Relaxed structures from a DFT study of anatase TiO2; (001) film strained 50% of the way to the lattice of LaNiO3

They can include metastable forms, forms that only their symmetry keeps from distorting, and reference structures, such as a clean host or a free molecule. Many lattices were held, and may come from another functional. Learned potentials proposed many of the starting structures, and made any amorphous part.

A crystal, started in the anatase structure (TiO2), relaxed in PBEsol while clamped as a (001) film:
{"group": "I4_1/amd", "origin": 2, "cell": {"a": 3.783, "c": 9.503}, "sites": [["O", "8e", 0, 0.25, 0.1668], ["Ti", "4b", 0, 0.25, 0.375]]}
